Relaxed point defects in Rb2SnCdTe4 (I-42m)

Each is one defect in a periodic cell, named by the atoms that it adds and removes. Nearby atoms may have rearranged, and its site needn't be the most stable one. Unless it was free, the lattice is the bulk crystal's, which may come from another functional.

One Te vacancy (Cd6Rb12Sn6Te23, charge +2), loosely relaxed in r2SCAN+rVV10:
47
Lattice="-8.8081 8.8081 0 8.8081 8.8081 0 4.4041 4.4041 -11.0938" pbc="T T T"
Rb 0.006 13.184 -11.091
Sn 4.378 13.184 -11.053
Rb 8.72 13.321 -11.058
Rb 4.527 17.526 -11.057
Cd 0.062 17.67 -11.053
Cd 0.061 8.868 -11.042
Te 11.528 11.533 -9.321
Te 5.909 14.709 -9.318
Te 7.26 10.296 -9.204
Te 2.887 11.693 -9.236
Te 1.493 16.061 -9.197
Te 1.542 7.295 -9.109
Te -1.509 10.349 -9.116
Sn 0.006 17.62 -7.456
Rb 8.656 13.272 -7.399
Rb 4.464 17.457 -7.398
Sn 0.017 8.826 -7.348
Rb 4.442 8.898 -7.343
Rb 0.09 13.241 -7.343
Cd 4.429 13.225 -7.341
Cd -4.983 12.605 -7.029
Te 10.43 10.43 -5.824
Te 1.555 10.354 -5.623
Te -1.451 16.157 -5.587
Te 2.957 6.02 -5.537
Te -1.476 7.338 -5.531
Te -2.783 11.748 -5.504
Te 5.954 11.722 -5.406
Te 2.92 14.752 -5.415
Sn 4.536 4.544 -3.775
Cd 0.149 17.745 -3.827
Rb 0.076 4.502 -3.725
Rb -4.308 8.876 -3.717
Rb 4.362 8.852 -3.673
Rb 0.062 13.167 -3.665
Sn 4.409 13.214 -3.653
Cd 0.07 8.872 -3.641
Te 3.041 3.048 -1.993
Te -2.861 5.944 -1.937
Te 7.3 10.359 -1.915
Te 1.561 16.106 -1.882
Te 2.92 11.73 -1.834
Te -2.769 14.836 -1.827
Te 1.523 7.292 -1.72
Te -1.509 10.326 -1.726
Sn 8.053 8.059 -0.68
Rb -0.028 4.394 0.001

One Te vacancy (Cd6Rb12Sn6Te23, charge +1, atomic moments summing to 0.6 μB), relaxed in r2SCAN+rVV10:
47
Lattice="-8.8081 8.8081 0 8.8081 8.8081 0 4.4041 4.4041 -11.0938" pbc="T T T"
Rb 4.401 8.806 -11.093
Cd 0.064 8.878 -11.062
Rb 0.004 13.206 -11.089
Sn 4.388 13.193 -11.065
Rb 8.76 13.299 -11.069
Rb 4.502 17.563 -11.067
Te 2.893 11.7 -9.251
Te 5.927 14.724 -9.34
Te 7.286 10.301 -9.228
Te 1.499 16.083 -9.218
Te 2.772 20.382 -9.219
Te 1.541 7.308 -9.145
Te -1.507 10.346 -9.14
Sn 0.011 17.624 -7.456
Sn 0.014 8.82 -7.367
Cd 4.441 13.235 -7.363
Rb 8.697 13.264 -7.409
Rb 4.456 17.491 -7.405
Rb 4.44 8.864 -7.343
Rb 0.053 13.24 -7.341
Cd -4.966 12.639 -6.954
Te 1.597 19.211 -5.78
Te 1.552 10.35 -5.634
Te -1.442 16.17 -5.577
Te 2.879 6.008 -5.49
Te -1.478 7.326 -5.544
Te -2.798 11.681 -5.475
Te 2.92 14.745 -5.454
Te 5.949 11.723 -5.442
Cd 0.15 17.753 -3.758
Rb 0.054 4.454 -3.714
Sn 4.473 4.477 -3.718
Rb -4.351 8.856 -3.714
Cd 0.064 8.863 -3.658
Rb 4.401 8.857 -3.679
Rb 0.054 13.201 -3.677
Sn 4.407 13.215 -3.677
Te -2.86 5.95 -1.964
Te 2.957 2.959 -1.908
Te 2.918 11.732 -1.851
Te -2.711 14.902 -1.922
Te 7.319 10.388 -1.839
Te 1.596 16.122 -1.833
Te 1.529 7.298 -1.735
Te -1.499 10.334 -1.741
Sn -0.81 16.795 -0.674
Cd -4.295 13.309 -0.045

One Cd vacancy (Cd5Rb12Sn6Te24, charge -2), relaxed in r2SCAN+rVV10:
47
Lattice="-8.8081 8.8081 0 8.8081 8.8081 0 4.4041 4.4041 -11.0938" pbc="T T T"
Cd 8.868 8.867 -11.048
Sn 4.387 4.389 -10.917
Te 6.032 6.033 -9.519
Te 11.626 11.626 -9.358
Te 5.95 14.736 -9.395
Te 1.501 7.299 -9.29
Te -1.513 10.315 -9.291
Te 2.893 11.687 -9.267
Te 7.279 10.314 -9.074
Te 1.496 16.086 -9.065
Sn -0.034 8.779 -7.497
Cd 4.454 13.258 -7.46
Rb 4.387 8.525 -7.392
Rb -0.275 13.205 -7.393
Rb 9.007 13.255 -7.382
Rb 4.43 17.807 -7.387
Sn 8.76 8.769 -7.303
Te 1.521 10.33 -5.788
Te -1.516 7.294 -5.649
Te 2.875 14.721 -5.551
Te 1.505 19.104 -5.593
Te 5.915 11.685 -5.544
Te -1.518 16.09 -5.461
Te -2.806 11.585 -5.254
Te 2.775 6.005 -5.245
Cd 0.036 8.863 -3.783
Sn 4.37 13.181 -3.786
Rb 0.002 4.313 -3.678
Rb -4.494 8.822 -3.681
Rb 4.424 8.845 -3.684
Sn -4.421 13.191 -3.75
Rb 0.025 13.224 -3.686
Cd 0.03 17.641 -3.58
Te -2.872 5.923 -2.084
Te -2.882 14.721 -1.953
Te 1.501 7.288 -1.876
Te 2.889 11.697 -1.934
Te -1.511 10.304 -1.845
Te -5.878 11.729 -1.832
Te 7.29 10.308 -1.684
Te 1.496 16.092 -1.679
Cd -4.356 4.457 -0.098
Rb 0.032 4.466 -0.018
Rb 4.394 8.713 -0.009
Rb -4.346 8.831 -0.012
Sn -0.011 8.773 -0.043
Rb -0.09 13.205 0

One Cd vacancy (Cd5Rb12Sn6Te24, charge -1, atomic moments summing to 0.6 μB), relaxed in r2SCAN+rVV10:
47
Lattice="-8.8081 8.8081 0 8.8081 8.8081 0 4.4041 4.4041 -11.0938" pbc="T T T"
Cd 8.87 8.869 -11.053
Rb 8.831 13.122 -11.09
Rb 4.326 17.627 -11.087
Sn 4.398 4.399 -11.002
Te 6.017 6.026 -9.534
Te 5.935 14.739 -9.422
Te 1.505 7.293 -9.252
Te -1.513 10.308 -9.257
Te 2.902 11.702 -9.289
Te 2.938 20.544 -9.214
Te 7.292 10.318 -9.106
Te 1.5 16.092 -9.104
Sn -0.036 8.771 -7.471
Cd 4.458 13.262 -7.46
Rb 4.4 8.606 -7.389
Rb -0.207 13.21 -7.402
Rb 8.899 13.265 -7.369
Rb 4.462 17.683 -7.375
Sn 8.766 8.769 -7.334
Te 1.511 10.346 -5.776
Te -1.515 7.294 -5.615
Te 10.31 10.323 -5.64
Te 7.279 7.297 -5.498
Te 5.909 11.682 -5.536
Te 2.874 14.708 -5.535
Te 2.815 5.954 -5.281
Te -2.873 11.626 -5.292
Cd 0.053 8.865 -3.765
Sn 4.36 13.164 -3.767
Rb 0.017 4.3 -3.679
Sn 4.36 4.368 -3.689
Rb -4.49 8.811 -3.665
Rb 4.404 8.835 -3.696
Rb 0.027 13.195 -3.698
Cd 0.038 17.648 -3.62
Te -2.897 5.93 -2.075
Te 1.508 7.286 -1.864
Te -1.515 10.307 -1.853
Te 2.869 11.695 -1.912
Te -2.877 14.736 -1.949
Te 2.896 2.902 -1.797
Te 7.285 10.304 -1.713
Te 1.494 16.084 -1.706
Cd -4.357 4.446 -0.081
Sn -0.014 8.778 -0.06
Rb -0.008 4.456 -0.016
Rb -4.347 8.793 -0.013

One Sn vacancy (Cd6Rb12Sn5Te24, charge -4), relaxed in r2SCAN+rVV10:
47
Lattice="-8.8081 8.8081 0 8.8081 8.8081 0 4.4041 4.4041 -11.0938" pbc="T T T"
Rb 4.401 8.63 -11.089
Cd 8.868 8.867 -11.02
Te 5.958 14.772 -9.486
Te 2.868 11.682 -9.355
Te 6.121 6.124 -9.205
Te 1.506 7.31 -9.199
Te -1.527 10.343 -9.244
Te 7.287 10.317 -9.098
Te 11.518 11.522 -9.134
Te 1.511 16.101 -9.089
Cd -4.381 13.231 -7.856
Cd 4.459 13.255 -7.485
Rb 4.473 8.708 -7.374
Sn -0.043 8.813 -7.442
Rb 8.896 13.155 -7.357
Rb -0.099 13.283 -7.375
Rb 4.351 17.71 -7.366
Sn 8.754 8.76 -7.245
Te 1.528 10.349 -5.704
Te -1.526 7.292 -5.599
Te 5.896 11.714 -5.587
Te 2.914 14.698 -5.592
Te 2.888 5.908 -5.503
Te -2.889 11.686 -5.478
Te -1.494 16.117 -5.357
Te 1.434 19.044 -5.435
Sn 4.377 4.381 -3.756
Rb -0.007 4.325 -3.705
Rb -4.481 8.794 -3.692
Cd 0.045 8.838 -3.743
Rb 4.424 8.854 -3.7
Rb 0.061 13.231 -3.701
Sn 4.377 13.18 -3.725
Cd 0.015 17.605 -3.194
Te -2.85 5.948 -2.026
Te 5.906 5.918 -1.988
Te 7.076 10.533 -1.906
Te 2.868 11.671 -1.875
Te 1.735 15.864 -1.866
Te 2.916 2.928 -1.839
Te 1.509 7.281 -1.803
Te -1.524 10.321 -1.827
Cd -4.355 4.46 -0.071
Rb -4.572 8.84 -0.005
Sn -0.029 8.793 -0.043
Rb 4.619 8.768 -0.006
Rb -0.063 13.41 -0.001

One Sn vacancy (Cd6Rb12Sn5Te24, charge -3, atomic moments summing to 0.6 μB), relaxed in r2SCAN+rVV10:
47
Lattice="-8.8081 8.8081 0 8.8081 8.8081 0 4.4041 4.4041 -11.0938" pbc="T T T"
Cd 8.866 8.865 -11.075
Te 5.945 14.774 -9.469
Te 2.875 11.68 -9.349
Te 1.507 7.3 -9.2
Te -1.521 10.341 -9.218
Te 7.285 10.306 -9.148
Te 11.533 11.562 -9.101
Te -2.763 14.829 -9.135
Te 1.507 16.102 -9.142
Cd -4.419 13.191 -7.635
Cd 4.454 13.254 -7.472
Sn -0.034 8.801 -7.436
Rb 4.424 8.766 -7.386
Rb -0.023 13.237 -7.378
Rb 8.835 13.193 -7.365
Rb 4.384 17.664 -7.372
Sn 8.795 8.798 -7.32
Te 1.524 10.337 -5.696
Te -1.52 7.294 -5.592
Te 5.898 11.715 -5.566
Te 2.918 14.705 -5.566
Te 2.879 5.909 -5.473
Te 7.314 7.313 -5.507
Te -2.886 11.693 -5.452
Te 1.453 19.064 -5.502
Rb -0.017 4.321 -3.705
Sn 4.391 4.398 -3.728
Rb -4.47 8.794 -3.702
Cd 0.039 8.836 -3.727
Rb 4.415 8.852 -3.706
Rb 0.057 13.242 -3.703
Sn 4.387 13.187 -3.714
Cd -0.001 17.6 -3.273
Te -2.844 5.946 -2.012
Te 5.93 5.939 -1.99
Te 7.093 10.484 -1.904
Te -5.89 11.717 -1.874
Te 2.871 11.691 -1.875
Te 1.708 15.935 -1.866
Te 1.512 7.28 -1.794
Te -1.519 10.328 -1.811
Cd -4.355 4.464 -0.058
Rb -0.002 4.212 -0.007
Rb -4.548 8.826 -0.009
Sn -0.025 8.793 -0.038
Rb 4.586 8.774 -0.002
Rb -0.041 13.423 0

One interstitial Te atom (Cd6Rb12Sn6Te25, charge -2), relaxed in r2SCAN+rVV10:
49
Lattice="-8.8081 8.8081 0 8.8081 8.8081 0 4.4041 4.4041 -11.0938" pbc="T T T"
Sn 4.325 4.488 -11.071
Te 2.882 11.738 -9.371
Te 5.907 14.822 -9.406
Te 5.947 6.026 -9.324
Te 1.421 7.329 -9.255
Te 7.264 10.347 -9.319
Te 1.497 16.187 -9.26
Te 11.644 11.731 -9.207
Te -1.551 10.437 -9.143
Cd 4.866 12.917 -7.62
Rb 4.323 8.79 -7.503
Rb 8.804 13.279 -7.473
Rb 4.408 17.705 -7.451
Cd 4.415 4.516 -7.443
Sn -0.131 8.733 -7.442
Sn 8.687 8.812 -7.432
Rb 0.099 13.389 -7.371
Te 1.414 10.299 -5.777
Te 6.293 11.306 -5.849
Te 10.219 10.405 -5.691
Te -1.638 7.272 -5.568
Te 7.139 7.332 -5.576
Te 2.82 5.965 -5.501
Te -2.884 11.799 -5.513
Te 3.284 13.415 -5.364
Te 2.318 15.933 -5.277
Rb 4.271 8.934 -3.759
Rb -0.067 4.439 -3.737
Sn 4.355 4.456 -3.749
Cd -0.038 8.87 -3.748
Cd 8.551 9.044 -3.698
Rb 0.088 13.31 -3.715
Rb -4.229 9.03 -3.598
Sn 5.095 12.508 -3.291
Te 5.912 6.024 -2.071
Te 2.856 2.954 -1.95
Te -2.868 6.112 -1.891
Te 1.437 16.321 -1.907
Te 1.476 7.339 -1.833
Te -1.477 10.458 -1.796
Te 7.071 10.535 -1.707
Te 2.755 11.664 -1.671
Cd 4.438 4.502 -0.069
Cd -4.47 4.583 -0.063
Rb -0.026 4.498 -0.036
Rb 4.371 8.8 -0.014
Rb -4.464 8.882 -0.012
Sn -0.027 8.863 -0.049
Rb -0.009 13.415 -0.03

One interstitial Te atom (Cd6Rb12Sn6Te25, charge -1, atomic moments summing to 0.6 μB), loosely relaxed in r2SCAN+rVV10:
49
Lattice="-8.8081 8.8081 0 8.8081 8.8081 0 4.4041 4.4041 -11.0938" pbc="T T T"
Sn 4.354 4.448 -11.083
Te 5.918 6.017 -9.371
Te 2.882 11.738 -9.358
Te 5.917 14.815 -9.393
Te 7.255 10.344 -9.267
Te 1.438 7.312 -9.246
Te -1.53 10.415 -9.158
Te 11.655 11.757 -9.232
Te 1.49 16.197 -9.245
Cd 4.859 12.931 -7.596
Rb 4.322 8.811 -7.486
Rb 8.809 13.292 -7.458
Rb 4.419 17.729 -7.464
Cd 4.419 4.526 -7.435
Sn -0.128 8.714 -7.444
Sn 8.712 8.815 -7.426
Rb 0.049 13.368 -7.394
Te 1.396 10.278 -5.773
Te 10.233 10.428 -5.707
Te 6.277 11.367 -5.717
Te -1.641 7.27 -5.575
Te 7.145 7.344 -5.609
Te 2.825 5.961 -5.499
Te -2.88 11.8 -5.518
Te 3.163 13.442 -5.422
Te 2.332 15.995 -5.272
Rb -0.028 4.444 -3.716
Sn 4.359 4.45 -3.747
Cd -0.038 8.849 -3.736
Rb 4.275 8.899 -3.746
Cd 8.561 9.034 -3.732
Rb 0.046 13.309 -3.705
Rb -4.203 9.063 -3.588
Sn 4.951 12.605 -3.379
Te 5.911 6.01 -2.056
Te -2.89 6.059 -1.952
Te 2.872 2.959 -1.925
Te 1.44 16.32 -1.941
Te 1.477 7.329 -1.813
Te -1.466 10.443 -1.772
Te 7.141 10.467 -1.708
Te 2.798 11.662 -1.7
Cd 4.437 4.513 -0.061
Rb -0.03 4.497 -0.039
Cd -4.435 4.556 -0.038
Rb 4.373 8.79 -0.009
Rb -4.453 8.875 -0.019
Sn -0.017 8.853 -0.033
Rb 0.002 13.41 -0.039

One interstitial Rb atom (Cd6Rb13Sn6Te24, charge +1), loosely relaxed in r2SCAN+rVV10:
49
Lattice="-8.8081 8.8081 0 8.8081 8.8081 0 4.4041 4.4041 -11.0938" pbc="T T T"
Cd 8.733 8.946 -11.061
Rb 4.351 8.94 -11.042
Rb 8.711 13.05 -11.042
Sn 13.056 13.255 -11.024
Te -0.316 9.939 -10.148
Te 5.955 14.832 -9.371
Te 5.864 5.892 -9.265
Te 2.947 11.84 -9.278
Te 11.595 11.696 -9.172
Te 1.412 16.173 -9.201
Te 7.179 10.374 -9.122
Te 1.791 6.877 -8.946
Rb -2.698 11.133 -8.421
Sn 0.059 8.66 -7.64
Sn 8.704 8.842 -7.394
Rb 4.392 8.88 -7.359
Rb 0.117 13.332 -7.402
Cd 4.48 13.293 -7.385
Cd 4.062 4.749 -7.26
Rb 8.643 13.218 -7.305
Rb 4.15 17.301 -7.289
Te 1.416 10.35 -5.849
Te 10.272 10.387 -5.693
Te 7.228 7.329 -5.578
Te -1.63 7.408 -5.642
Te 5.874 11.7 -5.444
Te 2.787 14.69 -5.431
Te 2.666 6.099 -5.275
Te -3.117 11.906 -5.258
Cd -0.01 8.911 -3.816
Rb -0.068 4.416 -3.689
Rb -4.517 8.915 -3.683
Rb 4.374 8.861 -3.721
Cd 8.811 8.855 -3.744
Rb -0.059 13.224 -3.71
Sn 4.33 13.204 -3.702
Sn 4.186 4.579 -3.513
Te -2.882 6.056 -2.189
Te 2.848 11.593 -1.99
Te 5.895 6.014 -1.887
Te 2.747 2.967 -1.781
Te 1.433 7.35 -1.835
Te -1.531 10.371 -1.84
Te 7.219 10.383 -1.769
Te 1.391 16.214 -1.725
Cd 5.15 12.137 -0.393
Rb -4.348 8.977 -0.088
Rb -0.003 13.22 -0.06
Sn -0.001 8.902 -0.034

One interstitial Rb atom (Cd6Rb13Sn6Te24, charge +2, atomic moments summing to 0.6 μB), relaxed in r2SCAN+rVV10:
49
Lattice="-8.8081 8.8081 0 8.8081 8.8081 0 4.4041 4.4041 -11.0938" pbc="T T T"
Cd 8.734 8.947 -11.068
Rb 4.3 8.906 -11.022
Rb 8.683 12.924 -10.997
Sn 12.991 13.303 -11.027
Te 0.625 10.197 -10.572
Te 5.875 14.861 -9.384
Te 5.872 5.902 -9.316
Te 11.649 11.667 -9.178
Te 7.118 10.323 -9.122
Rb -2.426 11.007 -9.137
Te 2.964 11.899 -9.136
Te 1.381 16.187 -9.117
Te 1.695 6.747 -8.752
Sn -0.094 8.682 -7.693
Sn 8.611 8.815 -7.351
Cd 4.275 4.56 -7.281
Rb 4.349 8.804 -7.325
Rb 8.504 13.15 -7.252
Rb 0.031 13.359 -7.313
Cd 4.539 13.49 -7.218
Rb 4.239 17.481 -7.24
Te 1.411 10.301 -5.871
Te 10.186 10.376 -5.679
Te 7.153 7.318 -5.495
Te 2.745 5.964 -5.39
Te -2.981 11.738 -5.44
Te 2.761 14.785 -5.366
Te -1.773 7.251 -5.325
Te 5.768 11.715 -5.335
Cd 0.021 8.896 -3.84
Rb 0 4.353 -3.691
Sn 4.278 4.45 -3.656
Rb -4.681 9.032 -3.687
Rb -0.028 13.177 -3.694
Cd 0.016 17.597 -3.737
Rb 4.167 8.902 -3.647
Sn 4.301 13.307 -3.608
Te -2.708 6.345 -2.461
Te 5.858 5.979 -1.977
Te -1.537 10.378 -1.89
Te 2.752 3.011 -1.816
Te 1.404 7.348 -1.788
Te 7.161 10.394 -1.796
Te 2.852 11.859 -1.702
Te 1.362 16.198 -1.661
Cd 5.201 11.853 -0.18
Sn -0.069 8.914 -0.055
Rb -4.37 9.206 -0.11
Rb -0.326 13.182 -0.07

One interstitial Cd atom (Cd7Rb12Sn6Te24, charge +2), relaxed in r2SCAN+rVV10:
49
Lattice="-8.8081 8.8081 0 8.8081 8.8081 0 4.4041 4.4041 -11.0938" pbc="T T T"
Sn 4.387 13.148 -11.09
Te 5.934 14.692 -9.385
Te 7.324 10.274 -9.263
Te 2.9 11.646 -9.274
Te -2.927 14.64 -9.339
Te 1.511 16.08 -9.263
Te 1.434 7.311 -9.184
Te -1.436 10.192 -9.197
Te 2.928 20.489 -9.208
Cd 3.317 5.478 -7.977
Cd -3.245 12.083 -7.995
Sn -0.003 17.564 -7.468
Rb 4.488 8.935 -7.377
Cd 4.447 13.201 -7.403
Rb 8.601 13.163 -7.367
Rb 0.19 13.254 -7.376
Rb 4.404 17.37 -7.373
Sn -0.029 8.731 -7.247
Te 1.557 19.128 -5.77
Te 1.544 10.306 -5.649
Te -1.497 16.075 -5.633
Te -1.522 7.243 -5.478
Te 5.92 11.653 -5.44
Te 2.896 14.681 -5.447
Te 2.8 6.009 -5.337
Te -2.754 11.555 -5.34
Sn -4.386 13.178 -3.781
Cd 0.065 17.635 -3.792
Rb 0.031 4.311 -3.705
Rb -4.449 8.795 -3.704
Rb 4.424 8.829 -3.682
Rb 0.063 13.18 -3.687
Sn 4.398 13.161 -3.701
Cd 0.071 8.828 -3.636
Te -2.833 14.719 -2.072
Te -2.813 5.932 -2.04
Te -5.879 11.674 -1.977
Te 2.909 11.666 -1.865
Te 1.525 7.249 -1.753
Te -1.508 10.286 -1.76
Te 7.292 10.297 -1.825
Te 1.528 16.053 -1.812
Cd -4.29 4.437 -0.176
Cd -4.338 13.23 -0.111
Sn -0.04 17.54 -0.139
Rb 0.023 4.398 -0.024
Rb 4.412 8.735 -0.024
Rb -4.368 8.78 -0.028
Rb -0.025 13.179 -0.027

One interstitial Cd atom (Cd7Rb12Sn6Te24, charge +1, atomic moments summing to 0.6 μB), relaxed in r2SCAN+rVV10:
49
Lattice="-8.8081 8.8081 0 8.8081 8.8081 0 4.4041 4.4041 -11.0938" pbc="T T T"
Sn 4.392 13.151 -11.091
Te 5.942 14.702 -9.393
Te 7.321 10.281 -9.254
Te 2.886 11.651 -9.289
Te -2.878 14.686 -9.276
Te 1.516 16.085 -9.251
Te 1.449 7.3 -9.206
Te -1.444 10.208 -9.194
Te 2.87 20.433 -9.104
Cd 3.342 5.453 -8.01
Cd -3.287 12.105 -8.015
Rb 4.484 8.914 -7.382
Rb 0.169 13.245 -7.383
Cd 4.444 13.204 -7.413
Rb 8.629 13.16 -7.373
Rb 4.396 17.388 -7.37
Sn -0.007 17.565 -7.446
Sn -0.017 8.728 -7.254
Te 1.547 19.11 -5.728
Te 1.56 10.301 -5.625
Te -1.496 16.071 -5.617
Te -1.526 7.234 -5.469
Te 5.917 11.659 -5.47
Te 2.903 14.689 -5.472
Te 2.796 6.008 -5.355
Te -2.746 11.552 -5.355
Sn -4.386 13.176 -3.797
Rb 0.03 4.302 -3.701
Rb -4.459 8.791 -3.709
Rb 4.437 8.83 -3.689
Rb 0.064 13.19 -3.688
Sn 4.398 13.161 -3.712
Cd 0.055 17.629 -3.736
Cd 0.066 8.815 -3.64
Te -2.846 14.72 -2.07
Te -2.815 5.938 -2.045
Te -5.885 11.688 -1.973
Te 7.246 10.358 -1.87
Te 2.908 11.665 -1.865
Te 1.595 16.008 -1.878
Te -1.508 10.289 -1.758
Te 1.534 7.244 -1.747
Cd -4.303 4.451 -0.173
Sn -0.038 17.527 -0.161
Cd -4.34 13.232 -0.098
Rb 0.027 4.365 -0.026
Rb 4.452 8.733 -0.02
Rb -4.398 8.783 -0.028
Rb -0.017 13.213 -0.024

One interstitial Sn atom (Cd6Rb12Sn7Te24, charge +4), relaxed in r2SCAN+rVV10:
49
Lattice="-8.8081 8.8081 0 8.8081 8.8081 0 4.4041 4.4041 -11.0938" pbc="T T T"
Te 5.896 14.67 -9.413
Te 7.369 10.269 -9.255
Te 2.87 11.625 -9.292
Te 1.509 16.043 -9.259
Te -1.513 10.154 -9.207
Te -2.942 14.482 -9.204
Te 1.384 7.325 -9.103
Te 2.927 20.4 -8.976
Cd 3.238 5.524 -7.9
Sn -3.238 11.941 -7.942
Sn 0.015 17.54 -7.462
Rb 4.498 8.969 -7.366
Cd 4.417 13.173 -7.419
Rb 0.246 13.269 -7.381
Rb 4.388 17.191 -7.357
Rb 8.516 13.177 -7.331
Sn -0.083 8.735 -7.147
Te 1.583 19.126 -5.779
Te 1.536 10.333 -5.656
Te -1.49 16.089 -5.61
Te -1.551 7.232 -5.403
Te 5.9 11.646 -5.427
Te 2.872 14.668 -5.442
Te 2.75 6.052 -5.278
Te -2.777 11.546 -5.267
Cd 0.064 17.62 -3.76
Rb 0.036 4.253 -3.695
Sn 4.344 4.435 -3.689
Rb -4.509 8.755 -3.689
Rb 4.425 8.853 -3.657
Rb 0.082 13.205 -3.676
Sn 4.38 13.167 -3.71
Cd 0.097 8.852 -3.62
Te -2.785 5.949 -2.075
Te -2.828 14.736 -2.058
Te -5.887 11.653 -1.946
Te 1.515 7.245 -1.77
Te -1.546 10.298 -1.797
Te 2.887 11.688 -1.838
Te 1.521 16.031 -1.79
Te 7.298 10.291 -1.742
Cd 4.827 12.974 -0.332
Cd -4.308 13.208 -0.089
Sn -0.1 17.431 -0.117
Rb 0.084 4.421 -0.005
Rb -4.335 8.745 -0.047
Sn -0.051 8.722 -0.023
Rb 4.363 8.734 -0.021
Rb -0.064 13.123 -0.037

One interstitial Sn atom (Cd6Rb12Sn7Te24, charge +2), relaxed in r2SCAN+rVV10:
49
Lattice="-8.8081 8.8081 0 8.8081 8.8081 0 4.4041 4.4041 -11.0938" pbc="T T T"
Rb 8.912 13.147 -11.075
Rb 4.412 17.625 -10.987
Te 6.08 6.109 -9.533
Te 1.256 16.138 -9.54
Te 2.825 11.668 -9.272
Te 5.954 14.542 -9.342
Te 7.254 10.444 -9.208
Te -1.398 10.452 -9.182
Te 3.092 20.687 -9.174
Te 1.537 7.297 -9.066
Sn 8.756 8.801 -7.555
Rb 0.128 13.355 -7.458
Cd 4.549 5.084 -7.433
Rb 4.436 8.901 -7.4
Sn -3.76 10.491 -7.433
Rb 8.759 13.213 -7.353
Rb 3.785 16.379 -7.415
Sn -0.011 8.823 -7.342
Cd 4.489 12.929 -7.312
Te 1.63 19.077 -5.856
Te 1.473 10.395 -5.656
Te 7.341 7.346 -5.644
Te -1.656 7.4 -5.637
Te 2.75 6.092 -5.542
Te -2.737 12.238 -5.454
Te 6.044 11.555 -5.363
Te 2.832 14.28 -5.193
Rb -0.02 4.444 -3.754
Rb -4.405 8.842 -3.799
Cd 0.093 17.671 -3.787
Sn 4.191 4.602 -3.697
Rb 4.335 8.822 -3.706
Cd -0.016 8.858 -3.707
Sn 4.487 12.934 -3.52
Rb 0.047 13.127 -3.474
Te 5.907 6.01 -2.058
Te 2.817 2.914 -2.021
Te -2.892 5.904 -1.958
Te 1.48 7.285 -1.83
Te 7.338 10.317 -1.827
Te 1.539 16.096 -1.837
Te -1.526 10.311 -1.732
Te 2.902 11.57 -1.682
Cd 4.221 4.633 -0.177
Rb -4.386 8.75 -0.115
Sn -8.675 8.892 -0.088
Cd -4.203 4.288 -0.019
Rb -0.048 4.458 -0.034
Sn -0.045 8.718 -0.004

One interstitial Sn atom (Cd6Rb12Sn7Te24, charge +3, atomic moments summing to 0.6 μB), relaxed in r2SCAN+rVV10:
49
Lattice="-8.8081 8.8081 0 8.8081 8.8081 0 4.4041 4.4041 -11.0938" pbc="T T T"
Te -2.925 14.642 -9.353
Te 5.905 14.68 -9.388
Te 2.875 11.633 -9.277
Te -1.458 10.147 -9.179
Te 7.313 10.266 -9.225
Te 1.501 16.057 -9.241
Te 2.883 20.462 -9.205
Te 1.398 7.308 -9.148
Cd 3.29 5.494 -7.989
Sn -3.258 12.026 -7.884
Rb 4.473 8.931 -7.362
Cd 4.443 13.163 -7.408
Rb 0.233 13.253 -7.369
Rb 4.38 17.278 -7.351
Sn -0.009 17.543 -7.446
Rb 8.569 13.161 -7.342
Sn -0.038 8.708 -7.176
Te 1.555 19.108 -5.751
Te 1.549 10.306 -5.633
Te -1.507 16.05 -5.62
Te -1.541 7.224 -5.43
Te 5.923 11.627 -5.433
Te 2.9 14.65 -5.447
Te 2.836 5.947 -5.328
Te -2.679 11.447 -5.126
Cd 0.054 17.607 -3.776
Rb 0.039 4.283 -3.7
Rb -4.535 8.747 -3.669
Rb 4.417 8.795 -3.671
Sn 4.401 13.138 -3.702
Sn -4.395 13.154 -3.675
Rb 0.092 13.219 -3.654
Cd 0.093 8.817 -3.62
Te -2.81 5.934 -2.054
Te -2.847 14.721 -2.007
Te -5.916 11.659 -1.908
Te 2.898 11.665 -1.853
Te -1.531 10.29 -1.793
Te 7.274 10.287 -1.81
Te 1.527 16.023 -1.787
Te 1.521 7.236 -1.749
Cd 4.6 13.172 -0.215
Sn -0.054 17.517 -0.154
Cd -4.355 13.22 -0.056
Rb 0.002 4.419 -0.019
Sn -0.041 8.73 -0.003
Rb 4.362 8.738 -0.021
Rb -4.341 8.767 -0.033
Rb -0.041 13.129 -0.024

One interstitial Sn atom (Cd6Rb12Sn7Te24, charge +1, atomic moments summing to 0.6 μB), loosely relaxed in r2SCAN+rVV10:
49
Lattice="-8.8081 8.8081 0 8.8081 8.8081 0 4.4041 4.4041 -11.0938" pbc="T T T"
Rb 8.91 13.15 -11.072
Rb 4.406 17.635 -10.981
Te 6.039 6.07 -9.469
Te 1.258 16.139 -9.494
Te -1.324 10.454 -9.282
Te 2.831 11.686 -9.278
Te 5.959 14.581 -9.344
Te 7.245 10.421 -9.201
Te 3.092 20.638 -9.179
Te 1.53 7.281 -9.128
Sn 8.749 8.805 -7.524
Sn -3.654 10.473 -7.517
Rb 0.106 13.355 -7.456
Cd 4.479 5.047 -7.368
Sn 0.008 8.813 -7.373
Rb 4.435 8.878 -7.406
Rb 8.784 13.231 -7.372
Rb 3.795 16.41 -7.383
Cd 4.478 12.969 -7.324
Te 1.623 19.081 -5.824
Te 1.487 10.385 -5.666
Te -1.636 7.394 -5.636
Te -1.459 16.142 -5.606
Te 2.678 6.148 -5.548
Te -2.701 12.148 -5.534
Te 6.017 11.575 -5.388
Te 2.8 14.307 -5.205
Rb -4.402 8.92 -3.811
Cd 0.098 17.68 -3.761
Rb 0.01 4.427 -3.732
Sn 4.19 4.567 -3.672
Rb 4.372 8.807 -3.691
Cd -0.002 8.859 -3.711
Sn 4.468 12.963 -3.544
Rb -0.005 13.146 -3.495
Te -2.876 5.924 -2.002
Te 5.957 6.022 -1.96
Te 2.746 2.853 -1.914
Te 1.484 7.287 -1.82
Te 7.323 10.316 -1.802
Te 1.544 16.1 -1.818
Te -1.529 10.312 -1.745
Te 2.908 11.553 -1.723
Cd 4.22 4.601 -0.194
Cd -4.211 4.293 -0.053
Rb -4.392 8.802 -0.132
Sn -8.693 8.879 -0.064
Rb -0.048 4.458 -0.044
Sn -0.034 8.738 -0.004
